Relaxed crystal structures

TeSe3O (P1), relaxed in r2SCAN+D4:
{"group": "P1", "cell": {"a": 4.338, "b": 6.237, "c": 10.032, "alpha": 101.35, "beta": 97.86, "gamma": 95.83}, "sites": [["Te", "1a", 0, 0, 0], ["Te", "1a", 0.3233, 0.5533, 0.8567], ["Se", "1a", 0.1182, 0.5611, 0.3598], ["Se", "1a", 0.2662, 0.8943, 0.7158], ["Se", "1a", 0.2603, 0.2203, 0.4011], ["Se", "1a", 0.4151, 0.3313, 0.0728], ["Se", "1a", 0.8531, 0.7099, 0.5405], ["Se", "1a", 0.8761, 0.9728, 0.2487], ["O", "1a", 0.3237, 0.7991, 0.0137], ["O", "1a", 0.761, 0.6051, 0.8847]]}

GeTeO4 (P21/m), relaxed in r2SCAN+D4:
{"group": "P2_1/m", "cell": {"a": 5.434, "b": 6.75, "c": 4.736, "beta": 95.68}, "sites": [["Te", "2e", 0.1836, 0.25, 0.1772], ["Ge", "2e", 0.6016, 0.25, 0.7149], ["O", "2e", 0.2925, 0.25, 0.8075], ["O", "2e", 0.5238, 0.25, 0.342], ["O", "4f", 0.7887, 0.052, 0.8203]]}

La4O4Te (I4/mmm), relaxed in r2SCAN+D4:
{"group": "I4/mmm", "cell": {"a": 4.144, "c": 25.288}, "sites": [["Te", "2a", 0, 0, 0], ["La", "4e", 0, 0, 0.418], ["La", "4e", 0, 0, 0.1748], ["O", "8g", 0, 0.5, 0.1291]]}

La7O8Te2 (I4/mmm), relaxed in r2SCAN+D4:
{"group": "I4/mmm", "cell": {"a": 4.158, "c": 45.345}, "sites": [["La", "2a", 0, 0, 0], ["La", "4e", 0, 0, 0.4456], ["La", "4e", 0, 0, 0.3518], ["La", "4e", 0, 0, 0.2001], ["Te", "4e", 0, 0, 0.1106], ["O", "8g", 0, 0.5, 0.0324], ["O", "8g", 0, 0.5, 0.179]]}

Ac7O8Te2 (I4/mmm), relaxed in r2SCAN+D4:
{"group": "I4/mmm", "cell": {"a": 4.27, "c": 46.571}, "sites": [["Ac", "2a", 0, 0, 0], ["Ac", "4e", 0, 0, 0.4442], ["Ac", "4e", 0, 0, 0.3521], ["Ac", "4e", 0, 0, 0.2017], ["Te", "4e", 0, 0, 0.1107], ["O", "8g", 0, 0.5, 0.0328], ["O", "8g", 0, 0.5, 0.1793]]}

La7O8Te2 (I4mm), relaxed in r2SCAN+D4:
{"group": "I4mm", "cell": {"a": 4.142, "c": 44.762}, "sites": [["La", "2a", 0, 0, 0], ["La", "2a", 0, 0, 0.556], ["La", "2a", 0, 0, 0.1108], ["La", "2a", 0, 0, 0.2044], ["La", "2a", 0, 0, 0.7574], ["La", "2a", 0, 0, 0.8509], ["La", "2a", 0, 0, 0.4038], ["Te", "2a", 0, 0, 0.6629], ["Te", "2a", 0, 0, 0.3094], ["O", "4b", 0, 0.5, 0.0206], ["O", "4b", 0, 0.5, 0.0866], ["O", "4b", 0, 0.5, 0.2336], ["O", "4b", 0, 0.5, 0.3802]]}

Nd7O8Te2 (I4mm), relaxed in r2SCAN+D4:
{"group": "I4mm", "cell": {"a": 4.071, "c": 43.759}, "sites": [["Nd", "2a", 0, 0, 0], ["Nd", "2a", 0, 0, 0.5559], ["Nd", "2a", 0, 0, 0.1107], ["Nd", "2a", 0, 0, 0.2074], ["Nd", "2a", 0, 0, 0.7603], ["Nd", "2a", 0, 0, 0.8547], ["Nd", "2a", 0, 0, 0.4074], ["Te", "2a", 0, 0, 0.664], ["Te", "2a", 0, 0, 0.3115], ["O", "4b", 0, 0.5, 0.0211], ["O", "4b", 0, 0.5, 0.0868], ["O", "4b", 0, 0.5, 0.2359], ["O", "4b", 0, 0.5, 0.3833]]}

Pr7O8Te2 (I4mm), relaxed in r2SCAN+D4:
{"group": "I4mm", "cell": {"a": 4.109, "c": 44.217}, "sites": [["Pr", "2a", 0, 0, 0], ["Pr", "2a", 0, 0, 0.5561], ["Pr", "2a", 0, 0, 0.1111], ["Pr", "2a", 0, 0, 0.2071], ["Pr", "2a", 0, 0, 0.7601], ["Pr", "2a", 0, 0, 0.8542], ["Pr", "2a", 0, 0, 0.4071], ["Te", "2a", 0, 0, 0.6641], ["Te", "2a", 0, 0, 0.3113], ["O", "4b", 0, 0.5, 0.0213], ["O", "4b", 0, 0.5, 0.087], ["O", "4b", 0, 0.5, 0.2357], ["O", "4b", 0, 0.5, 0.3829]]}

Pr7O8Te2 (I4mm), relaxed in r2SCAN+rVV10:
{"group": "I4mm", "cell": {"a": 4.104, "c": 44.052}, "sites": [["Pr", "2a", 0, 0, 0], ["Pr", "2a", 0, 0, 0.5563], ["Pr", "2a", 0, 0, 0.1115], ["Pr", "2a", 0, 0, 0.2073], ["Pr", "2a", 0, 0, 0.7606], ["Pr", "2a", 0, 0, 0.8545], ["Pr", "2a", 0, 0, 0.4076], ["Te", "2a", 0, 0, 0.6642], ["Te", "2a", 0, 0, 0.3115], ["O", "4b", 0, 0.5, 0.0214], ["O", "4b", 0, 0.5, 0.0873], ["O", "4b", 0, 0.5, 0.236], ["O", "4b", 0, 0.5, 0.3832]]}

Pr7O8Te2 (R-3m), relaxed in r2SCAN+D4:
{"group": "R-3m", "cell": {"a": 4.046, "c": 69.415}, "sites": [["Pr", "3a", 0, 0, 0], ["Pr", "6c", 0, 0, 0.2951], ["Pr", "6c", 0, 0, 0.0796], ["Pr", "6c", 0, 0, 0.1883], ["Te", "6c", 0, 0, 0.4455], ["O", "6c", 0, 0, 0.3479], ["O", "6c", 0, 0, 0.0425], ["O", "6c", 0, 0, 0.2618], ["O", "6c", 0, 0, 0.1537]]}

Pr7O8Te2 (R-3m), relaxed in r2SCAN+D4:
{"group": "R-3m", "cell": {"a": 3.996, "c": 70.994}, "sites": [["Pr", "3a", 0, 0, 0], ["Pr", "6c", 0, 0, 0.2704], ["Pr", "6c", 0, 0, 0.1052], ["Pr", "6c", 0, 0, 0.1876], ["Te", "6c", 0, 0, 0.3638], ["O", "6c", 0, 0, 0.0716], ["O", "6c", 0, 0, 0.2365], ["O", "6c", 0, 0, 0.4588], ["O", "6c", 0, 0, 0.1541]]}

Pr7O8Te2 (P-4m2), relaxed in r2SCAN+D4:
{"group": "P-4m2", "cell": {"a": 4.058, "c": 43.554}, "sites": [["Pr", "2g", 0, 0.5, 0.0281], ["Pr", "2g", 0, 0.5, 0.8983], ["Pr", "2g", 0, 0.5, 0.1577], ["Pr", "2g", 0, 0.5, 0.2528], ["Pr", "2g", 0, 0.5, 0.6922], ["Pr", "2g", 0, 0.5, 0.5971], ["Pr", "2g", 0, 0.5, 0.4575], ["Te", "2g", 0, 0.5, 0.7941], ["Te", "2g", 0, 0.5, 0.356], ["O", "1a", 0, 0, 0], ["O", "1b", 0.5, 0.5, 0], ["O", "2e", 0, 0, 0.0659], ["O", "2e", 0, 0, 0.1329], ["O", "2f", 0.5, 0.5, 0.1273], ["O", "2e", 0, 0, 0.2806], ["O", "2f", 0.5, 0.5, 0.2806], ["O", "2e", 0, 0, 0.4309], ["O", "2f", 0.5, 0.5, 0.4309]]}
